Relaxed structures: Fm-3m TiN(100) on R-3m Cs2O(0001)

5 cells of TiN(100) on 3 of Cs2O(0001), with [001] along [1-210]; the film is strained by +2.0% and −1.8% in the plane and +0.2% along its normal. The learned potential PET-MAD placed the film on the substrate, for up to three pairs of terminations. DFT then relaxed up to 6 Å on each side of the interface, with the rest of the substrate held and the rest of the film rigid, and the same atoms of each slab alone.

The interface (18 Cs, 30 N, 9 O and 30 Ti atoms), relaxed in r2SCAN+rVV10:
87
Lattice="4.1547 0 0 -2.0773 10.7941 0 0 0 43.2" pbc="T T F"
Cs 0.005 0.002 6.727
Cs 2.083 3.6 6.727
Cs 0.006 7.198 6.727
O -0.001 2.414 8.278
O 2.076 6.012 8.278
O -0.001 9.61 8.278
Cs 2.085 1.201 9.744
Cs 0.007 4.799 9.744
Cs 2.085 8.397 9.744
Cs 0 2.399 13.059
Cs 2.077 5.997 13.059
Cs 0 9.595 13.059
O 2.077 1.199 14.576
O 0 4.797 14.576
O 2.077 8.395 14.576
Cs 0 0 16.093
Cs 2.077 3.598 16.093
Cs 0 7.196 16.093
Cs 2.087 1.196 19.404
Cs 0.012 4.821 19.392
Cs 2.083 8.405 19.397
O 2.089 3.621 20.859
O 0.007 7.217 20.875
O -2.065 10.785 20.867
Cs 0.01 2.426 22.4
Cs 2.091 6.018 22.409
Cs 0.008 9.607 22.439
N 2.127 0.994 25.78
N 0.05 3.152 25.791
N 2.127 5.309 25.79
N 0.049 7.468 25.777
N 2.127 9.627 25.784
Ti 0.05 0.992 25.961
Ti 2.127 3.152 25.964
Ti 0.05 5.311 25.962
Ti 2.127 7.47 25.96
Ti 0.05 9.627 25.96
N 0.049 0.992 27.945
N 2.127 3.15 27.945
N 0.049 5.31 27.945
N 2.127 7.47 27.944
N 0.05 9.627 27.946
Ti 2.126 0.99 27.968
Ti 0.05 3.151 27.969
Ti 2.127 5.309 27.969
Ti 0.049 7.47 27.966
Ti 2.127 9.629 27.967
Ti 0.049 0.992 30.041
Ti 2.127 3.153 30.041
Ti 0.049 5.311 30.041
Ti 2.127 7.469 30.04
Ti 0.05 9.627 30.04
N 2.127 0.993 30.091
N 0.05 3.152 30.093
N 2.127 5.311 30.093
N 0.05 7.469 30.091
N 2.127 9.628 30.091
N 0.051 0.992 32.175
Ti 2.127 0.993 32.204
Ti 0.049 3.152 32.204
N 2.128 3.151 32.175
N 0.051 5.31 32.175
Ti 2.127 5.311 32.204
Ti 0.049 7.47 32.204
N 2.128 7.469 32.175
N 0.051 9.628 32.175
Ti 2.127 9.628 32.204
Ti 0.049 0.992 34.285
N 2.127 0.991 34.305
N 0.05 3.15 34.305
Ti 2.126 3.15 34.285
Ti 0.049 5.309 34.285
N 2.127 5.309 34.305
N 0.05 7.468 34.305
Ti 2.126 7.468 34.285
Ti 0.049 9.627 34.285
N 2.127 9.627 34.305
Ti 2.128 0.99 36.286
Ti 0.051 3.149 36.286
Ti 2.128 5.308 36.286
Ti 0.051 7.467 36.286
Ti 2.128 9.626 36.286
N 0.051 0.994 36.469
N 2.129 3.153 36.469
N 0.051 5.311 36.469
N 2.129 7.47 36.469
N 0.051 9.629 36.469

The strained slab of Fm-3m TiN(100) alone (30 N and 30 Ti atoms), relaxed in r2SCAN+rVV10:
60
Lattice="4.1547 0 0 -2.0773 10.7941 0 0 0 24" pbc="T T F"
N 2.128 0.994 6.662
N 0.051 3.152 6.662
N 2.128 5.311 6.662
N 0.051 7.47 6.662
N 2.128 9.629 6.662
Ti 0.051 0.994 6.829
Ti 2.128 3.152 6.829
Ti 0.051 5.311 6.829
Ti 2.128 7.47 6.829
Ti 0.051 9.629 6.829
N 0.052 0.994 8.811
Ti 2.129 0.994 8.84
Ti 0.052 3.153 8.84
N 2.129 3.152 8.812
N 0.051 5.312 8.811
Ti 2.129 5.311 8.84
Ti 0.051 7.471 8.84
N 2.129 7.47 8.811
N 0.051 9.629 8.812
Ti 2.129 9.629 8.84
Ti 0.052 0.994 10.904
Ti 2.129 3.153 10.904
Ti 0.052 5.311 10.904
Ti 2.129 7.471 10.904
Ti 0.052 9.629 10.904
N 2.129 0.994 10.964
N 0.052 3.153 10.964
N 2.13 5.311 10.964
N 0.052 7.47 10.964
N 2.129 9.629 10.964
N 0.052 0.994 13.044
N 2.13 3.153 13.044
N 0.052 5.312 13.044
N 2.13 7.471 13.044
N 0.052 9.629 13.044
Ti 2.129 0.995 13.074
Ti 0.051 3.154 13.074
Ti 2.128 5.312 13.074
Ti 0.051 7.471 13.074
Ti 2.128 9.63 13.074
Ti 0.05 0.993 15.155
N 2.129 0.993 15.175
N 0.052 3.152 15.175
Ti 2.128 3.152 15.155
Ti 0.05 5.311 15.155
N 2.129 5.311 15.175
N 0.052 7.469 15.175
Ti 2.128 7.47 15.155
Ti 0.05 9.628 15.155
N 2.129 9.628 15.175
Ti 2.13 0.992 17.155
Ti 0.052 3.151 17.155
Ti 2.13 5.309 17.155
Ti 0.052 7.468 17.155
Ti 2.13 9.627 17.155
N 0.053 0.995 17.339
N 2.131 3.154 17.339
N 0.053 5.313 17.339
N 2.131 7.472 17.339
N 0.053 9.631 17.339
